Relaxed crystal structures

Zr3IrC (Cmcm), relaxed in r2SCAN:
{"group": "Cmcm", "cell": {"a": 3.359, "b": 11.641, "c": 8.916}, "sites": [["Zr", "4c", 0, 0.0613, 0.25], ["Zr", "8f", 0, 0.3696, 0.0603], ["Ir", "4c", 0, 0.7467, 0.25], ["C", "4a", 0, 0, 0]]}

Ti3BC (R-3m), relaxed in r2SCAN:
{"group": "R-3m", "cell": {"a": 3.051, "c": 45.895}, "sites": [["Ti", "6c", 0, 0, 0.0342], ["Ti", "6c", 0, 0, 0.4222], ["Ti", "6c", 0, 0, 0.1946], ["B", "6c", 0, 0, 0.3332], ["C", "6c", 0, 0, 0.1139]]}
